Relaxed point defects in BaSbSe2F (P-1)

Each is one defect in a periodic cell, named by the atoms that it adds and removes. Nearby atoms may have rearranged, and its site needn't be the most stable one. Unless it was free, the lattice is the bulk crystal's, which may come from another functional.

Sb in place of one F atom (Ba16F15Sb17Se32, charge +2), loosely relaxed in r2SCAN+rVV10:
80
Lattice="0.0395 12.6634 0.0267 -1.1422 -1.1479 -13.72 -12.4402 6.3328 0.0336" pbc="T T T"
F -4.271 0.464 -13.702
F -1.114 6.751 -13.668
F -4.248 9.905 -13.688
F -1.191 0.419 -13.637
F -4.209 3.532 -13.639
F -10.674 7.073 -13.618
Sb -9.435 9.146 -13.601
F -13.52 9.894 -13.557
F -1.124 9.944 -13.609
F -10.461 13.062 -13.551
F -7.325 13.093 -13.574
F -10.468 16.164 -13.637
F -7.575 10.296 -13.399
Ba -8.924 5.202 -12.455
Ba -5.805 8.27 -12.334
Ba -2.707 5.206 -12.182
Ba -2.722 11.526 -12.151
Ba -5.831 2.004 -12.15
Ba -12.06 14.662 -12.083
Ba -12.295 8.248 -11.845
Ba -8.896 11.92 -11.742
Se -8.9 8.21 -11.201
Se -5.87 5.185 -11.068
Se -12.038 5.114 -10.956
Se -2.762 8.395 -10.96
Se -12.022 11.427 -10.902
Se -5.802 11.391 -10.932
Se -2.856 2.105 -10.803
Se -8.947 14.996 -10.767
Se -2.908 5.446 -8.575
Sb -5.573 5.477 -8.594
Se -9.041 5.699 -8.6
Se -6.031 8.091 -8.556
Sb -11.697 5.466 -8.49
Sb -2.436 8.04 -8.495
Sb -8.627 8.235 -8.495
Se -2.756 11.746 -8.535
Sb -5.42 11.79 -8.487
Sb -2.425 1.678 -8.364
Sb -11.746 11.8 -8.424
Se -9.076 11.845 -8.383
Se -12.22 14.363 -8.404
Se -5.919 14.371 -8.448
Se -12.192 8.026 -8.349
Sb -8.569 14.457 -8.338
Se -7.421 10.016 -5.735
Se -7.603 3.441 -5.447
Sb -4.72 9.985 -5.395
Sb -4.928 3.498 -5.24
Se -1.358 3.503 -5.186
Sb -8.129 5.966 -5.174
Se -1.348 9.868 -5.193
Se -10.76 6.062 -5.067
Se -4.545 6.102 -5.059
Sb -1.877 6.083 -5.142
Sb -11.149 9.859 -5.077
Se -4.423 12.55 -5.068
Sb -1.753 12.466 -5.103
Sb -11.143 16.128 -5.111
Sb -8.085 12.471 -5.006
Se -10.728 12.457 -4.948
Se -4.392 9.436 -2.946
Se -4.671 3.031 -2.783
Se -7.794 5.933 -2.658
Se -1.46 6.367 -2.68
Ba -7.442 8.972 -2.698
Se -10.798 15.742 -2.654
Se -10.739 9.432 -2.613
Se -1.476 12.717 -2.622
Se -7.734 12.341 -2.488
Ba -1.505 3.172 -1.452
Ba -4.557 6.181 -1.51
Ba -1.458 9.521 -1.463
Ba -10.911 6.306 -1.367
Ba -4.615 12.661 -1.406
Ba -7.74 15.65 -1.393
Ba -10.878 12.64 -1.346
F -6.138 7.824 -0.281
F -3.065 7.903 -0.053
F -6.214 4.662 0.003

Sb in place of one F atom (Ba16F15Sb17Se32, charge +4), loosely relaxed in r2SCAN+rVV10:
80
Lattice="0.0395 12.6634 0.0267 -1.1422 -1.1479 -13.72 -12.4402 6.3328 0.0336" pbc="T T T"
F -4.156 3.667 -13.668
F -13.486 6.74 -13.602
F -10.857 9.957 -13.53
Sb -12.884 10.076 -12.622
Ba -12.065 14.586 -12.398
Ba -5.813 2.007 -12.269
Ba -8.852 5.082 -12.321
Ba -2.733 11.51 -12.29
Ba -8.926 11.589 -12.27
Ba -5.903 8.405 -12.186
Ba -3.126 5.573 -12.076
Ba -11.754 7.264 -11.63
Se -2.308 2.3 -11.238
Se -8.938 14.698 -11.072
Se -5.834 11.534 -10.991
Se -5.985 5.11 -10.87
Se -8.926 8.512 -10.923
Se -2.716 8.531 -10.857
Se -12.118 11.51 -10.839
Se -12.199 17.193 -10.493
Se -9.052 5.408 -8.751
Se -2.744 12.039 -8.761
Se -8.942 11.802 -8.709
Sb -2.223 1.894 -8.585
Se -2.834 5.373 -8.622
Se -12.061 14.137 -8.569
Sb -8.526 14.457 -8.618
Se -5.861 14.484 -8.565
Sb -8.556 8.014 -8.468
Se -5.914 8.029 -8.483
Sb -5.398 11.916 -8.534
Sb -5.492 5.449 -8.402
Sb -2.313 7.939 -8.444
Se -12.068 7.955 -8.351
Sb -11.616 5.334 -8.168
Sb -11.391 11.742 -7.881
Se -7.597 9.803 -5.351
Se -1.406 9.925 -5.37
Se -1.39 3.434 -5.257
Se -10.688 12.312 -5.295
Sb -7.924 12.365 -5.277
Se -7.634 3.499 -5.245
Sb -4.975 3.46 -5.191
Sb -1.872 6.029 -5.155
Sb -8.021 6.087 -5.171
Se -10.695 6.175 -5.15
Sb -4.928 9.83 -5.191
Sb -1.885 12.503 -5.167
Sb -11.205 16.248 -5.179
Se -4.504 6.079 -5.137
Se -4.534 12.456 -5.126
Sb -11.2 9.627 -4.987
Se -7.754 12.682 -2.792
Se -4.653 3.104 -2.732
Se -1.52 6.335 -2.682
Se -7.773 6.405 -2.699
Se -4.697 9.459 -2.735
Se -1.516 12.718 -2.693
Se -10.89 15.899 -2.722
Se -10.928 9.594 -2.508
Ba -10.825 12.866 -1.845
Ba -1.597 9.542 -1.567
Ba -1.627 3.134 -1.532
Ba -10.898 6.324 -1.538
Ba -4.658 6.323 -1.543
Ba -7.777 9.498 -1.461
Ba -4.659 12.634 -1.493
Ba -7.718 15.865 -1.55
F -0.081 7.764 -0.08
F -3.246 8.067 -0.072
F -9.353 14.205 -0.135
F -3.121 1.613 -0.029
F -6.175 4.73 -0.033
F -9.292 7.814 0.014
F -6.232 7.907 0.001
F -6.307 11.109 0.016
F -3.13 11.066 0.029
F -0.016 11.087 -0.01
F -6.212 14.254 -0.038
F -9.334 17.379 0.014

Sb in place of one Se atom (Ba16F16Sb17Se31, charge -1), relaxed in r2SCAN+rVV10:
80
Lattice="0.0395 12.6634 0.0267 -1.1422 -1.1479 -13.72 -12.4402 6.3328 0.0336" pbc="T T T"
F -7.35 3.606 -13.681
F -4.244 3.577 -13.696
F -7.339 9.937 -13.683
F -4.216 9.917 -13.679
F -10.429 16.257 -13.663
Ba -5.81 1.989 -12.193
Ba -8.935 5.212 -12.217
Ba -2.698 5.208 -12.228
Ba -12.034 8.326 -12.214
Ba -5.805 8.325 -12.196
Ba -8.909 11.544 -12.215
Ba -2.664 11.55 -12.201
Ba -12.017 14.693 -12.165
Se -2.681 2.053 -11.058
Se -5.809 5.135 -11.022
Se -12.055 5.201 -10.975
Se -8.932 8.403 -10.999
Se -2.694 8.417 -11.032
Se -12.035 11.464 -11.027
Se -5.796 11.466 -10.999
Se -8.911 14.733 -10.968
Sb -2.454 1.758 -8.551
Se -8.936 5.362 -8.628
Se -2.801 5.449 -8.611
Sb -2.355 8.057 -8.562
Se -9.045 11.684 -8.594
Se -2.85 11.8 -8.555
Sb -11.596 5.314 -8.478
Sb -5.456 5.447 -8.541
Sb -8.662 7.973 -8.539
Se -5.947 8.004 -8.474
Sb -11.709 11.65 -8.541
Sb -5.487 11.746 -8.509
Sb -8.629 14.289 -8.509
Se -12.172 14.287 -8.44
Se -5.973 14.321 -8.429
Sb -12.105 8.059 -7.88
Se -1.377 3.617 -5.316
Se -7.572 3.481 -5.23
Sb -4.905 3.488 -5.18
Sb -8.043 6.047 -5.159
Se -7.641 9.832 -5.191
Sb -11.156 9.874 -5.161
Sb -4.974 9.864 -5.165
Se -1.35 9.864 -5.249
Sb -1.87 12.451 -5.185
Se -10.684 6.029 -5.116
Se -4.533 6.101 -5.079
Sb -1.869 6.177 -5.141
Sb -8.069 12.427 -5.127
Se -10.722 12.517 -5.061
Sb -11.137 16.097 -5.113
Se -4.568 12.449 -5.03
Se -4.626 3.107 -2.711
Se -7.732 6.379 -2.677
Se -1.512 6.404 -2.659
Se -4.607 9.436 -2.71
Se -10.884 9.451 -2.69
Se -1.485 12.736 -2.702
Se -7.725 12.725 -2.648
Se -10.832 15.801 -2.633
Ba -1.535 3.197 -1.503
Ba -10.864 6.318 -1.489
Ba -4.633 6.309 -1.458
Ba -7.743 9.527 -1.488
Ba -1.506 9.54 -1.481
Ba -7.712 15.864 -1.452
Ba -4.605 12.637 -1.45
Ba -10.85 12.659 -1.444
F -3.11 1.605 -0.023
F 0.009 4.768 0.005
F -12.434 7.904 -0.008
F -9.322 7.937 -0.018
F -6.211 7.911 -0.003
F -3.094 7.948 -0.01
F -9.308 11.062 0.039
F -6.176 14.243 0.015
F -12.414 14.256 0.033
F -9.304 14.289 0.021
F -12.398 17.445 0.054

Sb in place of one Ba atom (Ba15F16Sb17Se32, charge +1), relaxed in r2SCAN+rVV10:
80
Lattice="0.0395 12.6634 0.0267 -1.1422 -1.1479 -13.72 -12.4402 6.3328 0.0336" pbc="T T T"
F -4.237 3.585 -13.682
F -1.163 9.846 -13.66
F -4.22 9.906 -13.684
F -7.318 9.953 -13.653
F -10.365 16.14 -13.617
Ba -8.979 5.202 -12.32
Ba -2.597 11.529 -12.283
Ba -5.815 1.984 -12.194
Ba -2.696 5.206 -12.205
Ba -12.016 8.285 -12.249
Ba -5.788 8.318 -12.174
Ba -8.896 11.533 -12.155
Ba -12.001 14.69 -12.205
Se -2.694 2.046 -11.027
Se -12.02 5.131 -10.971
Se -5.856 5.135 -11.021
Se -8.913 8.357 -10.986
Se -2.675 8.403 -10.965
Se -12.029 11.458 -10.979
Se -5.757 11.462 -10.973
Se -8.894 14.743 -10.943
Sb -2.421 1.747 -8.565
Sb -5.527 5.412 -8.553
Se -2.863 5.397 -8.561
Sb -11.762 5.449 -8.519
Sb -2.408 8.001 -8.514
Sb -8.609 8.093 -8.523
Sb -11.71 11.737 -8.515
Se -9.048 11.763 -8.499
Sb -5.455 11.757 -8.505
Se -2.791 11.795 -8.493
Sb -8.6 14.372 -8.493
Se -12.196 8.029 -8.416
Se -5.954 7.999 -8.401
Se -5.938 14.33 -8.362
Se -9.106 5.489 -8.348
Se -12.183 14.307 -8.33
Sb -1.819 12.407 -5.265
Se -7.647 3.524 -5.157
Sb -4.98 3.5 -5.162
Se -1.435 3.483 -5.194
Sb -1.912 6.082 -5.154
Sb -11.242 9.781 -5.244
Se -7.593 9.848 -5.212
Se -1.381 9.829 -5.235
Sb -4.932 9.863 -5.163
Sb -11.184 16.172 -5.165
Sb -7.991 6.098 -5.113
Sb -8.111 12.409 -5.138
Se -4.592 6.113 -5.038
Se -10.757 6.188 -5.001
Se -10.775 12.333 -4.872
Se -4.424 12.47 -4.937
Se -10.834 9.131 -2.77
Se -4.616 3.095 -2.719
Se -1.491 6.393 -2.703
Se -4.612 9.423 -2.721
Se -7.71 12.729 -2.679
Se -1.216 12.699 -2.743
Se -10.844 16.04 -2.67
Se -7.985 6.389 -2.594
Sb -10.92 6.373 -2.295
Ba -1.519 3.198 -1.457
Ba -4.639 6.301 -1.44
Ba -7.718 9.55 -1.442
Ba -1.505 9.515 -1.437
Ba -4.6 12.632 -1.408
Ba -10.828 12.662 -1.387
Ba -7.712 15.84 -1.409
F -3.107 1.598 -0.04
F -0.036 1.648 -0.026
F -6.19 4.744 0.021
F -6.175 7.921 -0.019
F -3.095 7.924 0.002
F -9.24 8.04 -0.001
F -12.402 11.11 0.031
F -9.302 11.091 0.039
F -12.406 14.217 0.018
F -9.294 14.239 0.024
F -6.173 14.212 0.039
